Relaxed structures: amorphous Ni53Zr34B13

A learned potential made each cell by melting and quenching, and DFT then relaxed it at 0 K.

A cell of the glass, with its volume free (B12Ni51Zr33), relaxed in r2SCAN:
96
Lattice="11.0613 0 0 0 11.0613 0 0 0 11.0613" pbc="T T T"
Ni 5.38 0.9 0.004
Ni 0.218 10.274 0.08
B 4.434 7.738 0.537
B 10.656 3.488 0.642
Zr 4.813 5.218 0.565
Zr 7.958 5.755 0.611
Zr 2.327 8.886 0.751
Ni 9.13 0.083 0.898
B 7.18 0.185 0.933
Ni 9.858 7.531 0.881
Ni 0.539 1.507 0.977
Ni 2.347 6.256 1.148
Ni 7.861 9 1.146
Ni 3.237 0.451 1.188
Zr 1.901 3.722 1.35
B 0.625 7.328 1.368
Zr 5.239 9.864 1.547
B 1.384 10.96 1.564
Zr 6.656 2.481 1.744
Ni 4.132 2.56 1.67
Ni 6.166 7.165 1.703
Zr 10.655 5.425 2.523
Zr 10.618 9.533 2.547
Zr 9.856 2.107 2.732
Ni 8.374 4.285 2.781
Ni 3.712 4.704 2.893
Ni 8.369 7.236 2.853
B 6.752 8.535 2.915
Ni 2.615 10.034 3.001
Zr 4.084 7.331 3.129
Ni 1.497 7.684 3.106
Ni 4.676 0.692 3.172
B 2.046 5.71 3.256
Zr 7.835 10.706 3.323
Zr 1.835 1.332 3.58
Zr 6.248 5.19 3.703
Ni 4.846 2.948 3.909
Ni 1.467 3.967 4.055
Ni 5.506 9.57 4.209
B 10.399 0.234 4.353
Ni 6.614 1.527 4.555
Ni 9.065 5.787 4.762
Ni 3.163 8.922 4.899
Ni 0.975 9.927 4.876
Ni 10.877 2.33 5.039
Zr 10.955 7.526 5.141
Zr 7.438 7.836 5.128
Ni 2.219 6.51 5.203
Ni 9.551 9.687 5.3
Ni 8.893 1.048 5.447
Zr 8.268 3.459 5.403
Zr 4.14 0.796 5.627
Zr 3.669 4.444 5.629
Ni 4.747 7.137 5.644
B 4.789 9.182 6.031
Ni 2.032 2.376 6.112
Ni 5.74 3.132 6.282
Ni 6.642 5.617 6.294
Zr 0.331 4.467 6.361
Zr 6.998 10.631 6.369
Zr 0.115 0.401 6.799
Zr 2.492 8.705 7.257
Ni 10.978 8.818 7.314
Ni 9.739 2.721 7.441
Ni 3.243 6.253 7.486
Zr 9.069 6.48 7.451
Ni 8.524 8.973 7.462
Ni 4.838 10.36 7.65
Ni 0.838 6.471 7.671
Ni 2.678 0.563 7.76
Ni 7.646 4.041 7.805
Ni 3.519 2.915 7.888
Zr 5.854 7.829 7.93
Ni 8.467 0.783 8.006
Ni 0.986 2.656 8.36
Zr 5.222 4.802 8.432
Zr 5.811 1.688 8.511
B 8.307 2.621 8.934
Ni 9.914 9.888 9.118
Ni 1.34 10.129 9.08
Ni 7.301 5.969 9.222
Zr 2.199 4.771 9.368
Zr 9.934 4.441 9.591
Zr 0.287 7.662 9.832
Zr 4.14 9.745 9.828
Zr 7.316 10.107 9.765
Zr 10.223 1.267 9.862
Ni 3.537 7.068 9.879
Ni 8.581 7.848 9.869
Zr 2.583 1.489 10.072
Ni 6.977 3.742 10.196
Ni 4.503 3.096 10.341
Ni 7.74 1.536 10.525
B 0.698 3.019 10.462
Ni 6.075 7.762 10.465
B 9.515 9.326 11.009

A cell of the glass, with its volume free (B14Ni54Zr34), relaxed in r2SCAN:
102
Lattice="11.1992 0 0 0 11.1992 0 0 0 11.1992" pbc="T T T"
Ni 0.334 6.267 0.12
Zr 5.575 8.088 0.202
Ni 9.755 1.083 0.394
Zr 1.004 11 0.442
Zr 6.861 5.133 0.48
Ni 3.271 9.847 0.468
Ni 9.366 5.286 0.679
Zr 2.671 7.157 0.927
Ni 1.904 2.204 1.129
Ni 0.049 8.432 1.125
Zr 4.306 3.264 1.249
Ni 5.435 10.904 1.341
Ni 8.081 2.925 1.452
Zr 8.627 8.139 1.54
Zr 10.692 3.236 1.692
Ni 4.603 5.751 1.887
Zr 7.929 0.184 2.154
Ni 2.128 4.753 2.238
B 3.943 9.185 2.151
Ni 10.212 10.274 2.255
Zr 3.385 0.42 2.548
B 4.531 7.667 2.515
Ni 6.107 9.084 2.615
Ni 0.532 0.92 2.781
Ni 5.917 1.765 2.81
Ni 6.366 4.082 2.789
Zr 11.186 6.352 2.801
Ni 8.808 4.999 2.933
Zr 1.547 9.244 3.085
B 5.678 11.008 3.468
Ni 2.273 2.628 3.57
B 0.822 4.094 3.607
Zr 6.41 6.533 3.604
Ni 2.99 6.835 3.602
Ni 8.764 7.199 3.925
B 11.155 10.809 4.109
Zr 4.062 4.423 4.203
Zr 8.53 2.737 4.31
B 10.507 4.442 4.332
Ni 10.324 8.904 4.291
Ni 9.391 0.233 4.398
Zr 4.312 9.137 4.674
Zr 7.535 9.427 4.663
Ni 1.895 0.168 4.756
Ni 6.987 0.729 4.768
Ni 6.219 3.283 5.095
Zr 4.383 1.191 5.212
Zr 0.33 2.173 5.202
Ni 8.2 5.158 5.249
Ni 1.234 7.809 5.158
Ni 10.383 6.426 5.305
Zr 1.451 5.306 5.634
B 6.042 7.662 5.746
Ni 4.112 6.708 5.827
Ni 2.803 3.022 6.034
B 6.538 1.805 6.415
Zr 0.175 10.025 6.452
Ni 3.037 10.347 6.63
Zr 6.103 5.385 6.707
Zr 8.423 7.505 6.833
Ni 5.879 10.983 6.773
Zr 8.445 0.312 7.023
Ni 7.701 3.294 7.179
Zr 9.9 4.715 7.206
Ni 1.668 1.119 7.305
Ni 10.159 2.176 7.345
Ni 4.972 2.831 7.258
Ni 11.018 7.508 7.351
Zr 2.539 7.969 7.409
Ni 1.202 3.507 7.66
Zr 5.579 8.627 7.884
B 2.978 2.527 8.028
Zr 3.507 4.951 8.062
Ni 6.582 1.548 8.497
B 7.799 5.097 8.474
Ni 9.545 9.4 8.462
Zr 4.071 0.345 8.616
B 6.653 10.716 8.699
Ni 0.511 5.61 8.843
Ni 1.776 10.397 8.819
Zr 10.716 0.511 9.162
Ni 6.207 4.006 9.19
Ni 6.398 6.471 9.22
Ni 11.077 3.193 9.447
B 4.374 7.025 9.393
Ni 3.529 8.835 9.643
Ni 1.986 1.733 9.748
Ni 4.22 2.872 9.674
Ni 2.445 6.639 9.688
Zr 9.062 6.713 9.701
Ni 7.499 8.918 9.653
Zr 8.675 3.156 9.791
Zr 0.47 8.458 9.761
Ni 8.126 0.092 9.878
Ni 5.539 10.352 10.289
B 10.587 4.804 10.418
Ni 4.478 5.37 10.545
Zr 1.909 4.222 10.705
B 0.363 2.02 10.952
Ni 9.64 9.8 10.986
Zr 6.394 1.622 11.075
Ni 3.798 0.943 11.16

A cell of the glass, with its volume free (B12Ni51Zr33), relaxed in r2SCAN:
96
Lattice="11.0334 0 0 0 11.0334 0 0 0 11.0334" pbc="T T T"
Ni 0.73 3.59 0.057
Ni 5.108 7.288 0.101
B 4.85 5.283 0.291
Zr 0.011 8.396 0.518
B 6.685 0.074 0.839
Zr 5.971 3.011 0.77
Ni 3.36 4.037 0.786
Ni 9.937 2.298 1.191
B 10.256 4.327 1.162
Ni 3.998 1.614 1.328
Ni 0.515 10.933 1.329
Ni 6.502 5.718 1.48
Ni 3.068 8.124 1.452
Ni 9.083 10.766 1.5
Ni 8.251 3.861 1.561
Zr 8.883 6.372 1.559
Ni 2.87 10.616 1.835
Zr 1.623 2.132 1.852
Zr 6.314 8.739 1.945
Zr 1.388 5.412 1.976
Ni 5.365 0.068 2.537
Zr 4.397 6.201 2.636
Ni 1.247 8.962 2.643
Ni 9.019 8.703 2.765
B 10.516 10.061 2.778
Zr 7.729 1.308 2.926
Ni 4.467 3.563 3.096
Ni 10.933 7.03 3.055
Ni 10.468 1.336 3.203
B 7.168 7.052 3.48
Zr 10.216 4.106 3.578
Zr 7.045 4.435 3.841
Ni 1.397 11.018 3.758
Ni 2.209 7.12 3.895
Zr 3.738 9.265 3.942
B 5.697 7.658 4.157
Zr 3.569 1.441 4.269
Ni 1.186 2.797 4.308
Ni 8.955 6.811 4.289
Ni 9.389 10.702 4.335
B 5.871 0.301 4.5
Zr 7.288 9.323 4.726
Ni 5.996 2.293 4.977
Zr 2.629 4.827 4.968
Zr 0.18 8.721 5.023
Ni 9.048 2.487 5.165
Ni 4.269 6.903 5.313
Ni 0.221 6.118 5.47
Ni 5.186 4.554 5.556
Ni 9.02 5.061 5.686
Zr 0.279 0.908 5.779
Ni 2.418 10.154 6.108
Ni 4.879 0.206 6.247
Zr 6.873 6.671 6.242
Zr 7.696 0.742 6.377
Ni 2.187 7.57 6.374
Ni 2.252 2.788 6.517
Ni 9.297 7.596 6.63
Ni 9.593 9.965 6.625
B 2.922 0.895 6.731
Zr 10.841 3.87 6.957
Zr 4.688 8.899 7.116
Zr 7.535 3.669 7.171
Zr 4.64 2.636 7.315
Ni 1.894 5.199 7.415
Ni 7.444 9.227 7.436
Ni 9.917 1.754 7.771
Zr 4.226 5.852 7.821
Ni 8.835 5.668 8.038
Ni 1.43 1.189 8.156
Zr 0.205 6.866 8.241
Zr 0.618 9.87 8.27
B 8.062 7.585 8.425
B 9.397 8.779 8.39
Ni 3.477 10.92 8.406
Ni 2.61 8.276 8.65
Ni 8.896 10.789 8.775
B 8.277 1.713 8.883
Zr 6.194 0.239 8.99
Ni 6.177 8.19 9.118
Ni 6.616 2.762 9.318
Zr 2.28 3.303 9.262
B 4.324 7.918 9.428
Ni 4.709 4.183 9.682
Zr 6.833 5.801 9.809
Ni 4.37 1.764 9.951
Zr 9.248 3.872 9.982
Ni 9.252 7.109 9.983
Zr 10.671 1.052 10.204
Zr 2.638 6.407 10.467
Ni 2.294 0.843 10.622
Zr 8.062 9.318 10.566
Ni 1.85 9.588 10.602
Ni 11.018 5.82 10.816
Ni 8.008 1.295 10.883
Zr 4.416 10.031 10.932

A cell of the glass, with its volume free (B14Ni54Zr35), relaxed in r2SCAN:
103
Lattice="11.2633 0 0 0 11.2633 0 0 0 11.2633" pbc="T T T"
Ni 6.146 2.449 0.003
Zr 4.294 6.754 0.134
Ni 9.135 9.207 0.078
Zr 2.45 9.261 0.206
B 9.66 0.446 0.308
Ni 11.194 10.335 0.267
Zr 7.043 11.178 0.367
Zr 0.35 4.228 0.878
Ni 8.931 6.452 1.016
Ni 9.881 2.307 1.173
Ni 6.441 5.468 1.32
Zr 7.155 8.245 1.302
Zr 0.941 1.141 1.605
Zr 4.165 3.663 1.603
Zr 11.188 7.545 1.55
Ni 2.118 5.834 1.737
B 4.723 10.874 1.739
Ni 4.73 8.915 1.942
B 0.785 9.927 2.033
Ni 5.538 1.414 2.341
Ni 9.001 4.327 2.301
B 5.301 7.014 2.341
Ni 2.726 10.271 2.384
Zr 9.627 10.298 2.477
Ni 6.672 10.499 2.642
Zr 8.078 1.867 2.767
Ni 3.21 1.215 2.85
B 2.129 2.888 3.105
Ni 4.703 5.456 3.296
Zr 2.864 7.62 3.302
Ni 6.532 3.674 3.431
B 0.824 5.943 3.431
Ni 9.316 7.857 3.408
Zr 7.421 6.115 3.497
Ni 10.82 0.815 3.848
Ni 2.354 4.721 3.827
Zr 11.081 3.312 3.869
Ni 10.088 5.628 4.068
Ni 5.435 7.923 4.06
B 1.606 1.607 4.225
B 8.64 3.973 4.329
Zr 4.603 10.62 4.257
Zr 1.09 10.122 4.423
Zr 4.271 2.816 4.644
Ni 0.218 7.603 4.564
Zr 7.541 9.298 4.63
Ni 6.883 0.629 4.664
B 9.927 8.71 5.133
Ni 9.133 1.776 5.219
Ni 2.832 0.672 5.493
Ni 6.211 5.122 5.463
Ni 9.715 10.684 5.496
B 1.902 8.117 5.612
Zr 3.952 5.955 5.737
Ni 3.821 8.691 5.74
Ni 1.947 3.224 5.911
Zr 7.075 2.927 6.127
Zr 0.753 5.576 6.074
Ni 9.779 3.939 6.15
Ni 6.242 7.5 6.226
Zr 8.754 6.41 6.303
Ni 5.231 1.033 6.388
Zr 0.205 1.14 6.438
Ni 5.923 9.913 6.576
Ni 7.86 0.208 6.862
Ni 8.684 9.004 6.92
Ni 2.202 10.054 7.016
B 4.097 10.679 6.956
Ni 4.756 3.574 7.189
Ni 2.476 7.36 7.276
Zr 11.24 8.712 7.283
Zr 3.075 1.68 7.83
B 8.249 4.341 7.801
B 7.2 8.064 7.89
B 7.252 9.869 8.051
Zr 9.144 2.18 8.171
Zr 6.245 5.642 8.182
Ni 9.909 5.13 8.351
Zr 4.794 8.516 8.48
Zr 3.083 5.22 8.649
Ni 0.649 6.512 8.641
Zr 0.541 3.573 8.738
Zr 6.055 0.683 8.819
Ni 6.832 3.21 8.994
Ni 3.561 10.621 9.109
Ni 2.138 8.5 9.156
Zr 9.279 10.621 9.248
Zr 1.052 11.108 9.294
Zr 9.019 7.342 9.497
Ni 4.301 2.969 9.644
Ni 7.013 9.074 9.857
Ni 11.213 8.5 10.046
Ni 10.846 1.634 10.318
Ni 8.388 1.681 10.547
Ni 1.936 2.423 10.469
Ni 5.469 4.677 10.528
Ni 6.776 6.68 10.484
Ni 10.725 5.816 10.565
Ni 1.683 6.787 10.82
Zr 8.393 4.305 10.89
Ni 2.751 4.566 10.976
Ni 4.939 9.83 10.978
Zr 3.85 0.994 11.21

A cell of the glass, with its volume free (B12Ni52Zr33), relaxed in r2SCAN:
97
Lattice="11.0612 0 0 0 11.0612 0 0 0 11.0612" pbc="T T T"
Zr 4.384 1.196 0
Ni 8.143 10.216 0.04
Ni 7.24 4.196 0.17
Zr 9.385 5.715 0.212
Ni 3.02 9.526 0.185
Zr 7.461 1.603 0.28
Zr 1.059 7.699 0.274
Ni 4.136 7.274 0.366
Ni 2.817 3.242 0.55
B 9.093 3.303 0.727
Ni 6.703 6.871 0.8
Ni 9.178 8.097 0.751
Zr 5.671 9.531 0.833
Zr 1.492 0.557 0.93
B 0.716 5.36 0.884
Zr 5.008 4.624 1.416
Ni 2.59 5.803 1.562
Ni 10.187 1.895 1.861
Zr 9.735 10.204 2.035
Ni 10.285 4.313 2.148
B 5.187 0.44 2.287
Ni 3.47 1.723 2.428
Ni 5.783 2.358 2.389
Ni 7.542 8.774 2.404
Ni 3.535 10.391 2.403
Ni 7.227 0.332 2.51
Ni 2.431 8.079 2.561
Zr 1.658 3.68 2.738
Ni 1.153 9.9 2.669
Zr 0.009 6.768 2.892
Zr 8.125 3.01 3.046
Zr 7.887 6.223 3.041
Zr 4.795 7.447 2.997
B 0.142 0.802 3.126
B 4.256 3.227 3.371
B 2.309 6.311 3.481
Ni 5.647 9.885 3.488
Ni 9.172 0.853 3.886
Ni 3.815 5.106 3.866
Ni 1.862 0.997 4.041
B 9.805 4.849 3.991
B 7.022 8.192 4.229
Ni 9.303 8.429 4.25
Ni 0.037 10.482 4.621
Zr 4.892 1.01 4.741
Ni 3.004 2.954 4.947
Ni 6.095 6.403 4.927
Zr 10.586 2.622 4.986
Ni 0.705 8.136 5.001
Zr 2.785 9.764 5.034
Zr 5.89 3.88 5.064
Ni 3.086 7.234 5.101
Zr 7.686 10.353 5.263
Ni 8.393 4.427 5.415
Ni 10.148 6.23 5.35
Ni 5.462 8.682 5.459
Zr 1.496 5.195 5.6
Ni 7.524 1.848 5.703
B 0.998 0.832 5.9
B 10.234 9.166 5.872
Ni 4.175 5.401 6.223
Ni 9.799 0.44 6.317
B 1.558 2.533 6.293
Zr 8.059 7.365 6.426
Ni 2.838 0.968 6.666
B 6.257 0.749 6.929
Ni 4.699 10.449 6.949
Ni 0.642 10.187 7.036
Ni 9.086 2.616 7.227
Ni 6.41 5.485 7.212
Zr 4.351 7.632 7.352
Zr 3.613 3.389 7.53
Ni 6.701 9.555 7.522
Zr 0.777 7.602 7.616
Ni 9.345 9.322 7.621
Zr 9.764 4.962 7.681
Ni 1.12 3.946 7.932
Zr 0.263 1.545 8.189
Ni 4.844 1.341 8.281
Zr 6.811 3.239 8.281
Zr 8.3 0.461 8.492
Zr 2.777 10.408 8.774
Ni 7.888 5.645 9.222
Ni 9.868 7.371 9.201
Ni 2.763 7.837 9.437
Ni 2.542 2.031 9.451
Ni 4.896 8.886 9.484
Zr 7.571 8.338 9.552
Ni 6.129 10.884 9.622
Ni 9.069 3.186 9.683
Ni 0.28 5.525 9.667
Zr 5.497 5.961 9.655
Zr 10.664 9.804 9.81
Zr 2.624 5.251 9.908
Ni 4.774 3.472 9.956
Ni 9.975 0.956 10.685
Zr 0.351 3.186 10.84

A cell of the glass, with its volume free (B14Ni54Zr35), relaxed in r2SCAN:
103
Lattice="11.2597 0 0 0 11.2597 0 0 0 11.2597" pbc="T T T"
B 10.219 10.105 0.46
Zr 5.808 6.124 0.712
Ni 2.854 5.055 0.824
Ni 6.808 10.679 0.766
Zr 8.744 1.196 0.919
Ni 6.321 1.759 1.193
Ni 9.195 3.527 1.224
Ni 1.327 10.615 1.189
Zr 3.721 0.713 1.298
B 10.262 6.881 1.334
B 1.846 8.677 1.35
Ni 4.733 3.5 1.405
Ni 10.967 5.005 1.488
Ni 3.388 7.433 1.466
Zr 8.366 8.522 1.543
B 2.828 3.217 1.656
Ni 8.558 5.819 1.794
Ni 11.135 8.676 1.781
Zr 0.731 1.834 1.883
Zr 5.289 9.082 2.206
Ni 10.179 10.807 2.219
Ni 6.893 4.193 2.258
Ni 1.511 4.06 2.849
Zr 1.064 6.602 2.926
Ni 2.74 9.577 2.89
Ni 5.743 0.422 3
B 5.766 2.637 2.997
Ni 6.684 6.4 3.175
Zr 3.987 5.581 3.251
B 2.355 0.31 3.36
Ni 7.699 2.25 3.383
Ni 9.777 7.312 3.432
Ni 9.996 1.585 3.548
B 10.216 9.285 3.611
Ni 0.67 10.621 3.608
Zr 8.103 10.843 3.68
B 3.995 11.096 3.732
Zr 9.576 4.216 3.827
Zr 3.508 2.371 3.892
Ni 7.383 8.412 4.098
Ni 3.487 7.896 4.198
Ni 1.004 1.75 4.352
Zr 5.989 4.342 5.025
B 8.672 1.722 5.131
Zr 0.886 8.507 5.122
B 2.482 6.468 5.152
Zr 5.45 9.682 5.207
Zr 6.122 1.343 5.363
Zr 1.336 4.319 5.429
Ni 10.747 6.316 5.429
Ni 5.581 7.016 5.351
Ni 9.39 8.872 5.443
Zr 10.68 0.062 5.626
Zr 8.145 6.546 5.736
Ni 10.463 2.58 5.899
Ni 8.018 3.436 5.977
Zr 2.844 11.167 6.015
Ni 3.83 5.363 6.191
Ni 8.027 10.856 6.162
Ni 3.828 2.889 6.367
Ni 1.658 2.054 6.589
Ni 1.429 6.438 6.938
Zr 3.536 7.963 6.896
Ni 1.005 9.636 7.335
Zr 9.883 4.688 7.409
B 4.716 9.98 7.605
Ni 6.15 0.113 7.674
Zr 8.542 1.576 7.734
Zr 7.063 8.838 7.659
Ni 9.863 10.245 7.689
Zr 10.384 7.73 7.932
Zr 5.513 2.739 8.113
Ni 0.557 3.393 8.09
B 8.227 6.588 8.272
Ni 7.647 4.465 8.38
Zr 5.762 6.1 8.394
Zr 0.462 0.912 8.548
Ni 3.053 1.865 8.621
Zr 2.822 4.68 8.566
Ni 2.925 10.299 8.631
Ni 2.024 7.773 8.919
Ni 0.403 5.694 8.998
Ni 4.576 8.423 9.134
B 8.373 7.861 9.479
Zr 8.669 10.347 9.824
Ni 9.471 2.506 9.93
Ni 7.076 1.169 9.955
Zr 5.169 10.714 10.009
Zr 0.707 9.605 10.091
Ni 4.625 4.392 10.32
Ni 3.707 6.647 10.352
Ni 2.279 0.514 10.488
Ni 4.829 2.003 10.499
Zr 9.177 5.765 10.477
Ni 6.703 8.412 10.634
Zr 0.355 3.608 10.666
Zr 7.099 3.55 10.786
Ni 9.944 8.208 10.841
Ni 10.965 0.606 11.009
Ni 2.723 2.859 10.981
Zr 1.15 6.757 11.128
Ni 3.104 9.316 11.128
B 4.75 8.221 11.18
